Relaxed surfaces of AuGeTe (Pmn21)

Miller indices refer to the conventional cell with roughly a = 4.2 Å, b = 8.7 Å, c = 4.4 Å. A slab's termination, or an adsorbate's site, needn't be the most stable one. Unless it was free, the lattice is the bulk crystal's, which may come from another functional.

A (010) slab (4 Au, 4 Ge and 4 Te atoms), relaxed in r2SCAN:
12
Lattice="4.1783 0 0 0 4.4211 0 0 0 28.6845" pbc="T T F"
Te 2.089 3.159 7.143
Au 0 0.003 8.425
Ge 2.089 1.316 9.081
Ge 0 3.524 10.919
Au 2.089 2.211 11.576
Te 0 0.945 12.864
Te 2.089 3.156 15.821
Au 0 0 17.108
Ge 2.089 1.314 17.766
Ge 0 3.526 19.603
Au 2.089 2.213 20.26
Te 0 0.949 21.541

A (011) slab (8 Au, 8 Ge and 8 Te atoms), relaxed in r2SCAN with the first 10 atoms held:
24
Lattice="4.1783 0 0 0 9.7496 0 0 0 29.2577" pbc="T T F"
Te 0 7.625 11.701
Au 2.089 9.346 12.236
Au 0 3.409 12.777
Ge 0 0.779 13.109
Ge 2.089 3.419 14.247
Te 2.089 5.995 15.011
Te 0 9.63 15.641
Au 2.089 1.602 16.176
Au 0 5.414 16.717
Ge 0 2.784 17.05
Te 2.089 2.32 7.389
Te 0 5.671 7.959
Au 2.089 7.277 8.436
Au 0 1.28 8.73
Ge 0 8.415 9.128
Ge 2.089 1.422 10.148
Te 2.089 3.987 11.116
Ge 2.089 5.346 18.16
Te 2.089 7.921 19.057
Te 0 1.967 19.628
Au 2.089 3.681 20.255
Au 0 6.835 20.433
Ge 0 4.322 21.68
Ge 2.089 6.052 21.73

A (101) slab (10 Au, 10 Ge and 10 Te atoms), relaxed in r2SCAN with the first 14 atoms held:
30
Lattice="6.0831 0 0 0 8.6895 0 0 0 29.4436" pbc="T T F"
Te 3.905 2.867 11.437
Te 0.863 5.822 11.437
Ge 5.774 0.918 13.203
Ge 2.733 7.771 13.203
Au 3.384 1.576 13.819
Au 0.342 7.113 13.819
Te 1.035 2.867 14.473
Te 4.076 5.822 14.473
Ge 2.904 0.918 16.24
Ge 5.946 7.771 16.24
Au 0.514 1.576 16.856
Au 3.555 7.113 16.856
Te 4.248 2.867 17.51
Te 1.207 5.822 17.51
Ge 5.413 1.152 7.391
Au 5.478 7.468 7.787
Au 3.208 1.979 7.923
Te 0.798 3.041 8.437
Te 3.966 5.489 8.662
Ge 2.587 0.91 10.157
Ge 5.528 7.77 10.273
Au 0.17 1.576 10.73
Au 3.191 7.056 10.789
Ge 2.975 7.856 19.236
Ge 0.23 1.102 19.302
Au 0.547 7.268 19.753
Au 3.897 1.5 19.986
Te 4.303 6.128 20.708
Te 1.585 2.686 20.772
Ge 5.227 8.595 21.562

A (311) slab (32 Au, 32 Ge and 32 Te atoms), relaxed in r2SCAN with the first 38 atoms held:
96
Lattice="13.0825 0 0 5.5669 18.6876 0 0 0 24.7652" pbc="T T F"
Au 6.887 3.517 10.399
Au 9.671 12.861 10.399
Te 13.318 7.886 10.878
Te 16.102 17.23 10.878
Ge 6.161 7.721 11.069
Ge 8.945 17.065 11.069
Au 11.142 4.135 11.236
Au 13.926 13.479 11.236
Te 3.423 1.051 11.324
Ge 10.091 1.704 11.347
Te 6.206 10.395 11.324
Ge 12.874 11.048 11.347
Au 3.899 6.499 11.713
Au 6.682 15.843 11.713
Te 7.547 1.525 12.191
Te 10.33 10.868 12.191
Ge 13.472 1.359 12.383
Ge 16.256 10.703 12.383
Au 8.154 7.117 12.549
Au 10.938 16.461 12.549
Te 13.517 4.033 12.637
Te 16.301 13.377 12.637
Ge 7.103 4.687 12.66
Ge 9.886 14.03 12.66
Au 11.21 0.137 13.026
Au 13.993 9.481 13.026
Te 4.558 4.507 13.504
Te 7.342 13.851 13.504
Ge 10.484 4.341 13.696
Ge 13.267 13.685 13.696
Au 2.382 0.755 13.862
Au 5.166 10.099 13.862
Te 10.529 7.016 13.95
Ge 4.115 7.669 13.973
Te 13.312 16.359 13.95
Ge 6.898 17.012 13.973
Au 8.222 3.119 14.339
Au 11.005 12.463 14.339
Te 3.99 10.104 7.184
Te 1.676 1.994 7.369
Ge 7.709 18.097 7.456
Ge 11.055 11.317 7.725
Au 12.605 13.171 7.732
Ge 8.285 1.99 7.78
Au 9.713 3.927 7.77
Au 3.447 7.688 8.093
Au 6.078 16.429 8.055
Te 5.691 2.241 8.221
Ge 12.197 1.895 8.325
Te 8.487 11.567 8.268
Ge 14.814 11.043 8.477
Ge 5.608 4.882 8.58
Ge 8.463 14.272 8.592
Au 9.749 17.464 8.638
Te 12.153 4.621 8.687
Te 15.078 13.765 8.655
Au 7.025 6.851 8.784
Au 12.215 9.76 9.211
Au 9.338 0.376 9.268
Te 3.096 5.298 9.251
Te 5.888 14.22 9.573
Au 1.043 1.2 9.942
Ge 11.869 14.095 9.944
Ge 9.089 4.846 10.027
Te 9.285 7.553 10.006
Au 3.839 10.564 9.951
Te 12.014 16.765 9.961
Ge 5.585 17.56 10.253
Ge 2.766 8.327 10.474
Te 17.376 16.684 14.762
Ge 7.321 7.397 14.933
Te 14.733 7.43 14.864
Ge 9.979 16.718 14.9
Au 15.295 12.914 15.15
Ge 11.343 1.469 15.21
Au 12.569 3.653 15.175
Ge 13.782 10.849 15.178
Te 7.48 9.975 15.426
Te 4.488 0.662 15.646
Au 5.403 5.968 15.63
Au 8.053 15.339 15.695
Au 11.844 15.11 15.789
Au 9.239 5.858 15.935
Au 5.659 18.474 16.141
Te 8.85 1.399 16.387
Ge 4.806 10.133 16.391
Ge 1.998 1.256 16.472
Te 11.407 10.919 16.527
Te 1.785 3.785 16.568
Au 15.384 9.512 16.573
Te 4.515 12.742 16.781
Ge 8.151 3.937 16.925
Ge 10.764 13.44 17.179
Te 5.666 4.012 17.447
Ge 15.125 11.875 17.548
Te 8.257 13.535 17.64

A (102) slab (12 Au, 12 Ge and 12 Te atoms), relaxed in r2SCAN with the first 12 atoms held:
36
Lattice="8.6895 0 0 0 9.4541 0 0 0 25.3263" pbc="T T F"
Te 2.867 9.009 11.038
Au 1.576 6.574 11.172
Ge 0.918 4.113 11.357
Te 5.822 6.129 12.015
Au 7.113 3.694 12.149
Ge 7.771 1.233 12.334
Te 2.867 3.248 12.992
Au 1.576 0.814 13.126
Ge 0.918 7.806 13.311
Te 5.822 0.368 13.969
Au 7.113 7.387 14.103
Ge 7.771 4.926 14.288
Te 3.065 1.586 7.299
Au 1.938 8.62 7.404
Ge 1.218 6.306 7.559
Au 7.559 5.933 8.247
Te 5.785 7.948 8.301
Ge 7.991 3.472 8.416
Au 1.639 2.817 9.218
Te 2.979 5.209 9.18
Ge 0.958 0.377 9.351
Te 5.964 2.551 9.959
Au 7.095 0.087 10.129
Ge 7.723 7.14 10.472
Te 2.939 6.964 14.967
Au 1.598 4.553 15.1
Ge 1.048 2.062 15.224
Ge 8.219 8.736 15.931
Au 7.217 1.583 16.002
Te 6.052 4.075 16.15
Au 1.952 8.438 17.03
Te 2.578 1.562 17.31
Au 8.432 5.003 17.285
Ge 2.075 5.904 17.58
Ge 8.659 2.562 17.85
Te 8.294 7.512 18.348

A (130) slab (10 Au, 10 Ge and 10 Te atoms), relaxed in r2SCAN:
30
Lattice="4.4211 0 0 0 15.2522 0 0 0 27.5628" pbc="T T F"
Te 3.055 11.765 7.235
Au 3.838 14.237 7.763
Ge 1.331 12.994 8.957
Ge 3.55 0.777 9.385
Au 4.412 10.917 9.521
Te 3.185 8.455 9.656
Te 1.292 1.778 10.63
Au 2.315 14.493 11.025
Ge 1.339 9.582 11.246
Ge 3.547 12.364 11.568
Au 0.028 7.479 11.91
Te 3.192 5.029 12.016
Te 0.929 13.445 13.189
Au 2.233 11.011 13.293
Ge 1.352 6.13 13.619
Ge 3.563 8.922 13.943
Au 0.023 4.041 14.269
Te 3.139 1.607 14.374
Te 0.981 10.023 15.547
Au 2.238 7.573 15.653
Ge 1.336 2.688 15.995
Ge 3.55 5.47 16.317
Au 0.104 0.559 16.538
Te 3.503 13.274 16.933
Te 0.975 6.597 17.906
Au 2.201 4.135 18.041
Ge 1.34 14.275 18.178
Ge 3.542 2.058 18.606
Au 1.627 0.815 19.8
Te 0.844 3.287 20.328

A (031) slab (10 Au, 10 Ge and 10 Te atoms), relaxed in r2SCAN with the first 12 atoms held:
30
Lattice="4.1783 0 0 0 15.8564 0 0 0 27.5371" pbc="T T F"
Te 2.089 7.915 11.976
Ge 2.089 5.3 12.593
Au 2.089 0.984 12.748
Ge 0 2.444 12.918
Te 0 15.081 13.139
Au 0 8.259 13.745
Te 2.089 11.613 14.399
Ge 2.089 8.998 15.016
Au 2.089 4.682 15.17
Ge 0 6.142 15.34
Te 0 2.923 15.561
Au 0 11.957 16.168
Te 2.089 0.924 7.208
Au 0 0.675 8.864
Te 2.089 4.177 9.619
Ge 2.089 1.483 10.048
Au 2.089 13.169 10.397
Ge 0 14.483 10.519
Te 0 11.518 10.58
Au 0 4.557 11.347
Te 2.089 15.301 16.963
Ge 2.089 12.614 17.444
Au 2.089 8.394 17.602
Ge 0 9.845 17.758
Te 0 6.641 17.983
Au 0 15.044 18.687
Au 2.089 12.224 20.089
Ge 2.089 15.023 20.18
Te 0 10.431 20.407
Ge 0 13.451 21.034
